Relaxed crystal structures

Sr2O(CN2) (R-3m), relaxed in r2SCAN:
{"group": "R-3m", "cell": {"a": 3.806, "c": 24.217}, "sites": [["Sr", "6c", 0, 0, 0.2268], ["C", "3a", 0, 0, 0], ["O", "3b", 0, 0, 0.5], ["N", "6c", 0, 0, 0.0507]]}

Sr4N2IBr (R-3m), relaxed in r2SCAN:
{"group": "R-3m", "cell": {"a": 3.975, "c": 45.223}, "sites": [["Sr", "6c", 0, 0, 0.1154], ["Sr", "6c", 0, 0, 0.3903], ["N", "6c", 0, 0, 0.2471], ["I", "3a", 0, 0, 0], ["Br", "3b", 0, 0, 0.5]]}

Sr2O(CN2) (Ibam), relaxed in r2SCAN:
{"group": "Ibam", "cell": {"a": 6.824, "b": 8.855, "c": 6.494}, "sites": [["Sr", "8j", 0.1642, 0.1522, 0], ["O", "4a", 0, 0, 0.25], ["C", "4b", 0.5, 0, 0.25], ["N", "8g", 0, 0.3609, 0.25]]}

Sr2O(CN2) (C2/c), relaxed in r2SCAN:
{"group": "I2/a", "cell": {"a": 6.496, "b": 6.822, "c": 8.828, "beta": 93.76}, "sites": [["Sr", "8f", 0.0008, 0.1645, 0.1523], ["O", "4e", 0.25, 0.0156, 0], ["C", "4e", 0.25, 0.5068, 0], ["N", "8f", 0.2322, 0.5096, 0.138]]}
